Relaxed structures: Pnma CaSc2O4(001) on Fm-3m PbTe(100)

2 cells of CaSc2O4(001) on 3 of PbTe(100), with [010] along [001]; the film is strained by +3.6% and +3.6% in the plane and −2.1% along its normal. The learned potential PET-MAD placed the film on the substrate, for up to three pairs of terminations. DFT then relaxed up to 6 Å on each side of the interface, with the rest of the substrate held and the rest of the film rigid, and the same atoms of each slab alone.

The interface (16 Ca, 64 O, 21 Pb, 32 Sc and 21 Te atoms), relaxed in r2SCAN+rVV10:
154
Lattice="4.6017 4.6017 0 -9.2034 4.6017 0 0 0 56" pbc="T T F"
Te -2.306 2.303 6.768
Te 2.296 2.303 6.768
Te -2.306 6.905 6.768
Pb -0.006 0.011 6.918
Pb -4.607 4.613 6.918
Pb -0.006 4.613 6.918
Pb -2.298 2.302 9.89
Pb -6.9 6.903 9.89
Pb -2.298 6.903 9.89
Te -4.602 4.597 9.989
Te 0 4.597 9.989
Te -4.602 9.199 9.989
Pb 0 0 13.283
Te -2.301 2.301 13.283
Te 2.301 2.301 13.283
Pb -4.602 4.602 13.283
Pb 0 4.602 13.283
Te -2.301 6.902 13.283
Te 0 0 16.537
Pb -2.301 2.301 16.537
Pb 2.301 2.301 16.537
Te -4.602 4.602 16.537
Te 0 4.602 16.537
Pb -2.301 6.902 16.537
Pb 0 0 19.79
Te -2.301 2.301 19.79
Te 2.301 2.301 19.79
Pb -4.602 4.602 19.79
Pb 0 4.602 19.79
Te -2.301 6.902 19.79
Pb -2.259 2.255 23.044
Pb 2.274 2.326 22.994
Te -4.6 4.587 23.045
Te -4.58 9.172 23.006
Te 0.001 4.604 23.067
Pb -2.284 6.876 23.106
Te -2.37 2.42 26.149
Pb -4.678 4.53 26.059
Te -6.801 6.79 26.159
Pb -0.187 0.339 26.322
Pb 0.274 4.525 26.543
Te -2.311 6.987 26.632
O -0.621 1.049 28.649
O 1.302 3.736 28.576
Ca -5.971 6.412 29.357
Ca -3.639 8.687 29.439
O -3.901 2.02 29.478
O -1.587 4.313 29.454
Sc -1.299 6.318 29.617
Sc -0.108 2.811 29.68
Sc -3.585 4.014 29.709
Sc 2.209 5.149 29.669
O -5.837 4.046 29.872
O -3.618 6.265 29.902
O 1.322 1.478 30.612
O 3.555 3.718 30.611
O -1.516 1.949 31.189
O 0.782 4.245 31.232
O -1.378 6.408 31.629
O -3.646 4.071 31.676
Sc -5.817 3.948 32.032
Sc -3.522 6.248 32.034
Sc -0.201 0.625 32.071
Sc 2.109 2.922 32.062
Ca -1.288 4.033 32.401
Ca 0.997 6.321 32.395
O -3.291 8.325 32.595
O -5.583 6.01 32.659
O 0.651 2.061 33.23
O 2.97 4.377 33.231
O -5.153 3.279 33.883
O -2.853 5.58 33.883
O -2.171 2.587 34.39
O 0.13 4.888 34.39
Ca -7.052 5.187 34.599
Ca -4.751 7.487 34.599
Sc -0.078 2.79 35.01
Sc 2.222 5.09 35.01
Sc -3.649 4.077 35.066
Sc -1.348 6.378 35.066
O -0.199 0.63 35.415
O 2.102 2.931 35.415
O -5.024 5.441 35.95
O -2.724 7.742 35.95
O -4.514 2.643 36.531
O -2.213 4.944 36.531
O -0.139 2.851 37.069
O 2.162 5.152 37.069
Sc -5.892 4.006 37.416
Sc -3.591 6.307 37.416
Sc -0.259 0.693 37.473
Sc 2.042 2.994 37.473
Ca -2.488 2.898 37.88
Ca -0.188 5.199 37.88
O -7.37 5.497 38.091
O -5.069 7.797 38.091
O -4.387 4.805 38.596
O -2.086 7.106 38.596
O -0.936 1.353 39.323
O 1.365 3.654 39.323
O -3.919 2.046 39.829
O -1.619 4.346 39.829
Ca -5.941 6.35 40.04
Ca -3.641 8.651 40.04
Sc -3.71 4.142 40.446
Sc -1.409 6.443 40.446
Sc -0.14 2.856 40.503
Sc 2.16 5.157 40.503
O -5.892 4.002 40.851
O -3.591 6.303 40.851
O 1.235 1.493 41.386
O 3.536 3.794 41.386
O -1.573 1.99 41.97
O 0.728 4.291 41.97
O -3.651 4.081 42.503
O -1.35 6.382 42.503
Sc -0.198 0.627 42.854
Sc 2.103 2.928 42.854
Sc -5.832 3.937 42.908
Sc -3.531 6.238 42.908
Ca -1.301 4.038 43.319
Ca 1 6.339 43.319
O -5.622 6.038 43.529
O -3.321 8.339 43.529
O 0.601 2.127 44.036
O 2.902 4.427 44.036
O -5.096 3.226 44.672
O -2.796 5.527 44.672
O -2.108 2.537 45.276
O 0.193 4.838 45.276
Ca -6.994 5.13 45.546
Ca -4.693 7.431 45.546
Sc -3.656 4.086 45.85
Sc -1.355 6.387 45.85
Sc -0.063 2.789 45.882
Sc 2.238 5.09 45.882
O -0.196 0.624 46.276
O 2.105 2.925 46.276
O -4.955 5.391 46.712
O -2.654 7.692 46.712
O -4.413 2.542 47.23
O -2.112 4.843 47.23
Sc -0.074 0.506 48.229
O -0.087 2.816 48.151
Sc 2.227 2.807 48.229
O 2.213 5.116 48.151
Sc -5.771 3.897 48.355
Sc -3.47 6.198 48.355
Ca -2.537 2.965 48.469
Ca -0.236 5.266 48.469
O -7.3 5.431 48.54
O -4.999 7.731 48.54
O -4.065 4.495 49.238
O -1.764 6.795 49.238

The strained slab of Pnma CaSc2O4(001) alone (16 Ca, 64 O and 32 Sc atoms), relaxed in r2SCAN+rVV10:
112
Lattice="4.6017 4.6017 0 -9.2034 4.6017 0 0 0 33.6" pbc="T T F"
O -0.615 1.043 6.521
O 1.685 3.345 6.521
O -3.854 1.981 7.215
O -1.554 4.281 7.215
Ca -5.998 6.426 7.291
Ca -3.696 8.725 7.293
Sc -0.025 2.754 7.411
Sc 2.276 5.055 7.411
Sc -3.536 3.962 7.53
Sc -1.234 6.261 7.53
O -5.834 3.961 7.622
O -3.534 6.262 7.623
O 1.331 1.398 8.526
O 3.631 3.698 8.526
O -1.507 1.933 9.036
O 0.794 4.234 9.037
O -3.64 4.066 9.487
O -1.339 6.367 9.488
Sc -0.205 0.63 9.908
Sc 2.096 2.931 9.908
Sc -5.808 3.933 9.881
Sc -3.507 6.234 9.881
Ca -1.246 3.975 10.218
Ca 1.055 6.275 10.219
O -5.561 5.987 10.467
O -3.261 8.288 10.466
O 0.653 2.074 11.08
O 2.953 4.375 11.079
O -5.154 3.278 11.723
O -2.853 5.579 11.723
O -2.172 2.585 12.23
O 0.129 4.886 12.23
Ca -7.053 5.185 12.439
Ca -4.752 7.486 12.439
Sc -0.079 2.788 12.85
Sc 2.222 5.089 12.85
Sc -3.65 4.075 12.906
Sc -1.349 6.376 12.906
O -0.2 0.628 13.255
O 2.101 2.929 13.255
O -5.025 5.44 13.79
O -2.724 7.741 13.79
O -4.515 2.641 14.371
O -2.214 4.942 14.371
O -0.14 2.849 14.909
O 2.161 5.15 14.909
Sc -0.26 0.691 15.313
Sc 2.041 2.992 15.313
Sc -5.893 4.005 15.256
Sc -3.592 6.305 15.256
Ca -2.489 2.897 15.72
Ca -0.188 5.198 15.72
O -7.371 5.495 15.931
O -5.07 7.796 15.931
O -4.388 4.803 16.436
O -2.087 7.104 16.436
O -0.937 1.352 17.163
O 1.364 3.653 17.163
O -3.92 2.044 17.669
O -1.619 4.345 17.669
Ca -5.942 6.349 17.88
Ca -3.641 8.649 17.88
Sc -0.141 2.854 18.343
Sc -3.711 4.141 18.286
Sc 2.16 5.155 18.343
Sc -1.41 6.441 18.286
O -5.892 4.001 18.691
O -3.591 6.302 18.691
O 1.234 1.491 19.226
O 3.535 3.792 19.226
O -1.574 1.989 19.81
O 0.727 4.29 19.81
O -3.652 4.08 20.343
O -1.351 6.381 20.343
Sc -0.198 0.626 20.694
Sc 2.103 2.926 20.694
Sc -5.833 3.936 20.748
Sc -3.532 6.237 20.748
Ca -1.301 4.037 21.159
Ca 0.999 6.338 21.159
O -5.623 6.037 21.369
O -3.322 8.338 21.369
O 0.6 2.125 21.876
O 2.901 4.426 21.876
O -5.097 3.225 22.512
O -2.796 5.526 22.512
O -2.109 2.535 23.116
O 0.192 4.836 23.116
Ca -6.995 5.129 23.386
Ca -4.694 7.43 23.386
Sc -0.063 2.788 23.722
Sc -3.657 4.084 23.69
Sc 2.237 5.088 23.722
Sc -1.356 6.385 23.69
O -0.197 0.623 24.116
O 2.104 2.924 24.116
O -4.955 5.39 24.552
O -2.655 7.691 24.552
O -4.414 2.541 25.07
O -2.113 4.842 25.07
O -0.088 2.814 25.991
O 2.213 5.115 25.991
Sc -0.075 0.504 26.069
Sc 2.226 2.805 26.069
Sc -5.772 3.896 26.195
Sc -3.471 6.196 26.195
Ca -2.538 2.964 26.309
Ca -0.237 5.265 26.309
O -7.301 5.429 26.38
O -5 7.73 26.38
O -4.066 4.493 27.078
O -1.765 6.794 27.078
